Relaxed structures: Pm-3m PrCd(110) on I4/mmm K2MgH4(001)

3 cells of PrCd(110) on 4 of K2MgH4(001), with [1-10] along [1-10]; the film is strained by +3.5% and −2.4% in the plane and +0.5% along its normal. The learned potential PET-MAD placed the film on the substrate, for up to three pairs of terminations. DFT then relaxed up to 6 Å on each side of the interface, with the rest of the substrate held and the rest of the film rigid, and the same atoms of each slab alone.

The interface (15 Cd, 48 H, 24 K, 12 Mg and 15 Pr atoms), relaxed in r2SCAN+rVV10:
114
Lattice="3.9862 3.9862 0 -7.9723 7.9723 0 0 0 44.8" pbc="T T F"
H -0.007 3.982 6.597
H 3.979 3.982 6.597
K -1.996 5.974 6.633
K 1.99 5.974 6.633
H -3.993 7.968 6.597
H -0.007 7.968 6.597
K -5.982 9.96 6.633
K -1.996 9.96 6.633
H 0.003 1.993 8.591
H -1.995 3.99 8.587
Mg -0.001 3.986 8.572
H 1.991 3.99 8.587
Mg 3.985 3.986 8.572
H -3.983 5.979 8.591
H 0.003 5.979 8.591
H -5.982 7.976 8.587
Mg -3.987 7.973 8.572
H -1.995 7.976 8.587
Mg -0.001 7.973 8.572
H -3.983 9.966 8.591
K 1.987 1.989 10.508
K -1.999 5.975 10.508
K 1.987 5.975 10.508
K -1.999 9.961 10.508
H -0.003 3.985 10.575
H 3.983 3.985 10.575
H -3.989 7.971 10.575
H -0.003 7.971 10.575
K 0 0 13.327
H -1.993 1.993 13.277
H 1.993 1.993 13.277
K -3.986 3.986 13.327
K 0 3.986 13.327
H -5.979 5.979 13.277
H -1.993 5.979 13.277
K -3.986 7.972 13.327
Mg -1.993 1.993 15.276
H 0 1.993 15.276
Mg 1.993 1.993 15.276
H -1.993 3.986 15.276
H 1.993 3.986 15.276
Mg -5.979 5.979 15.276
H -3.986 5.979 15.276
Mg -1.993 5.979 15.276
H 0 5.979 15.276
H -5.979 7.972 15.276
H -1.993 7.972 15.276
H -3.986 9.965 15.276
K 0 0 17.225
K -3.986 3.986 17.225
K 0 3.986 17.225
K -3.986 7.972 17.225
H -1.993 1.993 17.275
H 1.993 1.993 17.275
H -5.979 5.979 17.275
H -1.993 5.979 17.275
H -0.023 3.96 19.89
H -0.05 0.06 20.046
H -3.926 3.936 20.043
H -4.003 7.959 19.993
K -5.975 5.987 20.103
K -2.043 6.007 20.074
K 1.983 5.966 20.062
K -5.952 9.913 20.078
Mg -0.009 3.976 21.767
H -1.985 7.947 21.929
H -4.012 9.973 21.931
H -3.977 5.967 22.008
H -5.993 7.98 22.014
Mg -3.966 7.994 22.014
H -0.019 2.056 22.113
H -1.929 3.968 22.106
H 1.904 3.984 22.057
H 0 5.889 22.056
Mg -0.029 7.954 22.055
Mg -4.007 11.927 22.061
H -3.906 8.05 23.92
H 3.878 3.943 23.977
H -0.037 7.869 23.967
K -1.956 2.033 24.143
K -2.143 6.033 24.12
K -5.931 9.809 24.131
K -5.893 6.061 24.166
H 0.833 4.758 26.218
Cd -3.511 5.667 27.544
Cd -6.222 8.383 27.547
Cd -0.836 3.081 27.558
Pr 2.447 3.738 27.577
Pr -0.188 6.363 27.588
Pr -2.95 8.94 27.718
Pr 0.29 1.575 30.247
Pr -2.344 4.208 30.247
Cd 0.923 4.837 30.247
Pr -5.05 6.838 30.199
Cd -1.757 7.434 30.292
Cd -4.459 10.141 30.286
Cd -0.903 3.017 32.954
Pr 2.419 3.681 32.954
Cd -3.561 5.674 32.954
Pr -0.239 6.338 32.954
Cd -6.218 8.331 32.954
Pr -2.896 8.996 32.954
Pr 0.427 1.686 35.688
Pr -2.23 4.343 35.688
Pr -4.888 7.001 35.688
Cd 1.096 5.014 35.856
Cd -1.562 7.672 35.856
Cd -4.219 10.329 35.856
Cd -0.889 3.026 38.42
Cd -3.547 5.684 38.42
Cd -6.204 8.341 38.42
Pr 2.43 3.688 38.554
Pr -0.228 6.345 38.554
Pr -2.885 9.002 38.554

The strained slab of Pm-3m PrCd(110) alone (15 Cd and 15 Pr atoms), relaxed in r2SCAN+rVV10:
30
Lattice="3.9862 3.9862 0 -7.9723 7.9723 0 0 0 25.6" pbc="T T F"
Cd -1.015 2.908 7.385
Cd -3.672 5.566 7.385
Cd -6.33 8.223 7.385
Pr 2.301 3.571 7.485
Pr -0.353 6.225 7.485
Pr -3.012 8.885 7.486
Pr 0.276 1.541 10.068
Pr -2.381 4.198 10.068
Cd 0.928 4.851 10.104
Pr -5.039 6.856 10.068
Cd -1.73 7.508 10.104
Cd -4.387 10.166 10.104
Cd -1.039 2.884 12.795
Pr 2.282 3.549 12.795
Cd -3.697 5.542 12.795
Pr -0.375 6.206 12.795
Cd -6.354 8.199 12.795
Pr -3.033 8.864 12.795
Pr 0.291 1.554 15.53
Pr -2.366 4.211 15.53
Pr -5.024 6.869 15.53
Cd 0.96 4.882 15.697
Cd -1.698 7.54 15.697
Cd -4.355 10.197 15.697
Cd -1.026 2.894 18.261
Cd -3.683 5.552 18.261
Cd -6.341 8.209 18.261
Pr 2.293 3.555 18.395
Pr -0.364 6.213 18.395
Pr -3.022 8.87 18.395
